Relaxed structures: P63/mmc WSe2(0001) on Immm CsO(010)

7 cells of WSe2(0001) on 2 of CsO(010), with [1-540] along [100]; the film is strained by −1.0% and −1.9% in the plane and +1.1% along its normal. The learned potential PET-MAD placed the film on the substrate, for up to three pairs of terminations. DFT then relaxed up to 6 Å on each side of the interface, with the rest of the substrate held and the rest of the film rigid, and the same atoms of each slab alone.

The interface (24 Cs, 24 O, 56 Se and 28 W atoms), relaxed in r2SCAN+rVV10:
132
Lattice="-8.5614 0 0 -4.2807 -7.4847 0 0 0 57.6" pbc="T T F"
O -8.564 -7.478 7.092
O -4.283 -7.478 7.092
Cs -10.707 -5.69 7.637
Cs -6.426 -5.69 7.637
Cs -6.421 -1.786 7.629
Cs -2.14 -1.786 7.629
O -8.562 -0.004 8.595
O -4.281 -0.004 8.595
O -6.422 -3.743 10.125
O -2.142 -3.743 10.125
Cs -8.56 -5.585 10.905
Cs -4.279 -5.585 10.905
Cs -8.566 -1.895 10.904
Cs -4.285 -1.895 10.904
O -6.421 -3.742 11.636
O -2.14 -3.742 11.636
O -4.281 0 13.321
O 0 0 13.321
Cs -10.702 -5.622 14.074
Cs -6.421 -5.622 14.074
Cs -6.421 -1.863 14.074
Cs -2.14 -1.863 14.074
O -4.281 0 14.827
O 0 0 14.827
O -6.421 -3.742 16.513
O -2.14 -3.742 16.513
Cs -8.561 -5.605 17.266
Cs -4.281 -5.605 17.266
Cs -8.561 -1.88 17.266
Cs -4.281 -1.88 17.266
O -6.421 -3.742 18.019
O -2.14 -3.742 18.019
O -8.549 -0.017 19.738
O -4.274 -0.008 19.735
Cs -10.694 -5.64 20.464
Cs -6.405 -5.645 20.464
Cs -6.411 -1.867 20.466
Cs -2.134 -1.863 20.469
O -8.548 -0.013 21.227
O -4.273 -0.005 21.223
O -10.683 -3.754 22.779
O -6.399 -3.767 22.772
Cs -8.538 -5.567 23.722
Cs -4.245 -5.572 23.732
Cs -4.285 -1.957 23.721
Cs -8.532 -1.947 23.742
O -6.401 -3.779 24.25
O -10.678 -3.742 24.256
Se -4.4 -7.423 27.162
Se -9.905 -6.355 27.155
Se -6.837 -5.281 27.152
Se -3.786 -4.205 27.155
Se -9.29 -3.15 27.155
Se -6.231 -2.078 27.152
Se -3.169 -1.001 27.162
W -6.238 -7.059 28.844
W -11.74 -5.991 28.838
W -8.678 -4.928 28.838
W -5.625 -3.857 28.838
W -2.564 -2.788 28.838
W -8.068 -1.722 28.84
W -5.015 -0.649 28.842
Se -4.395 -7.421 30.524
Se -9.902 -6.351 30.525
Se -6.843 -5.28 30.529
Se -3.786 -4.212 30.525
Se -9.288 -3.147 30.525
Se -6.232 -2.076 30.527
Se -3.174 -1.006 30.526
Se -6.234 -7.064 33.777
Se -11.738 -5.995 33.777
Se -8.68 -4.926 33.777
Se -5.623 -3.856 33.777
Se -2.565 -2.787 33.777
Se -8.069 -1.718 33.777
Se -5.011 -0.649 33.777
W -4.396 -7.422 35.462
W -9.9 -6.353 35.462
W -6.842 -5.284 35.462
W -3.784 -4.215 35.462
W -9.288 -3.145 35.462
W -6.23 -2.076 35.462
W -3.173 -1.007 35.462
Se -6.234 -7.064 37.146
Se -11.738 -5.994 37.146
Se -8.68 -4.925 37.146
Se -5.622 -3.856 37.146
Se -2.565 -2.787 37.146
Se -8.069 -1.717 37.146
Se -5.011 -0.648 37.146
Se -4.399 -7.425 40.391
Se -9.902 -6.355 40.391
Se -6.845 -5.286 40.391
Se -3.787 -4.217 40.391
Se -9.291 -3.148 40.391
Se -6.233 -2.078 40.391
Se -3.176 -1.009 40.391
W -6.237 -7.066 42.074
W -11.741 -5.997 42.074
W -8.683 -4.927 42.074
W -5.626 -3.858 42.074
W -2.568 -2.789 42.074
W -8.072 -1.72 42.074
W -5.014 -0.65 42.074
Se -4.398 -7.425 43.757
Se -9.902 -6.355 43.757
Se -6.844 -5.286 43.757
Se -3.786 -4.217 43.757
Se -9.29 -3.148 43.757
Se -6.232 -2.079 43.757
Se -3.175 -1.009 43.757
Se -6.232 -7.072 47.069
Se -11.736 -6.003 47.069
Se -8.679 -4.934 47.069
Se -5.621 -3.865 47.069
Se -2.563 -2.795 47.069
Se -8.067 -1.726 47.069
Se -5.009 -0.657 47.069
W -4.394 -7.43 48.748
W -9.898 -6.361 48.748
W -6.84 -5.291 48.748
W -3.783 -4.222 48.748
W -9.287 -3.153 48.748
W -6.229 -2.084 48.748
W -3.171 -1.015 48.748
Se -6.229 -7.072 50.431
Se -11.733 -6.003 50.431
Se -8.675 -4.934 50.431
Se -5.618 -3.865 50.431
Se -2.56 -2.795 50.431
Se -8.064 -1.726 50.431
Se -5.006 -0.657 50.431

The strained slab of P63/mmc WSe2(0001) alone (56 Se and 28 W atoms), relaxed in r2SCAN+rVV10:
84
Lattice="-8.5614 0 0 -4.2807 -7.4847 0 0 0 38.4" pbc="T T F"
Se -4.391 -7.424 7.548
Se -9.894 -6.355 7.548
Se -6.837 -5.285 7.548
Se -3.779 -4.216 7.548
Se -9.283 -3.147 7.548
Se -6.225 -2.078 7.548
Se -3.168 -1.008 7.548
W -6.229 -7.067 9.23
W -11.732 -5.997 9.23
W -8.675 -4.928 9.23
W -5.617 -3.859 9.23
W -2.559 -2.79 9.23
W -8.063 -1.72 9.23
W -5.005 -0.651 9.23
Se -4.391 -7.424 10.915
Se -9.894 -6.355 10.915
Se -6.837 -5.285 10.915
Se -3.779 -4.216 10.915
Se -9.283 -3.147 10.915
Se -6.225 -2.078 10.915
Se -3.168 -1.008 10.915
Se -6.238 -7.057 14.211
Se -11.742 -5.987 14.211
Se -8.684 -4.918 14.211
Se -5.626 -3.849 14.211
Se -2.569 -2.78 14.211
Se -8.073 -1.71 14.211
Se -5.015 -0.641 14.211
W -4.399 -7.415 15.895
W -9.903 -6.346 15.895
W -6.846 -5.276 15.895
W -3.788 -4.207 15.895
W -9.292 -3.138 15.895
W -6.234 -2.068 15.895
W -3.176 -0.999 15.895
Se -6.238 -7.056 17.579
Se -11.741 -5.987 17.579
Se -8.684 -4.917 17.579
Se -5.626 -3.848 17.579
Se -2.568 -2.779 17.579
Se -8.072 -1.71 17.579
Se -5.014 -0.641 17.579
Se -4.402 -7.417 20.824
Se -9.906 -6.348 20.824
Se -6.848 -5.279 20.824
Se -3.791 -4.209 20.824
Se -9.295 -3.14 20.824
Se -6.237 -2.071 20.824
Se -3.179 -1.002 20.824
W -6.241 -7.058 22.507
W -11.745 -5.989 22.507
W -8.687 -4.92 22.507
W -5.63 -3.85 22.507
W -2.572 -2.781 22.507
W -8.076 -1.712 22.507
W -5.018 -0.643 22.507
Se -4.402 -7.417 24.19
Se -9.905 -6.348 24.19
Se -6.848 -5.279 24.19
Se -3.79 -4.209 24.19
Se -9.294 -3.14 24.19
Se -6.236 -2.071 24.19
Se -3.179 -1.002 24.19
Se -6.236 -7.065 27.503
Se -11.74 -5.995 27.503
Se -8.682 -4.926 27.503
Se -5.625 -3.857 27.503
Se -2.567 -2.788 27.503
Se -8.071 -1.718 27.503
Se -5.013 -0.649 27.503
W -4.398 -7.422 29.182
W -9.902 -6.353 29.182
W -6.844 -5.284 29.182
W -3.786 -4.215 29.182
W -9.29 -3.146 29.182
W -6.232 -2.076 29.182
W -3.175 -1.007 29.182
Se -6.233 -7.065 30.864
Se -11.737 -5.995 30.864
Se -8.679 -4.926 30.864
Se -5.622 -3.857 30.864
Se -2.564 -2.788 30.864
Se -8.068 -1.718 30.864
Se -5.01 -0.649 30.864
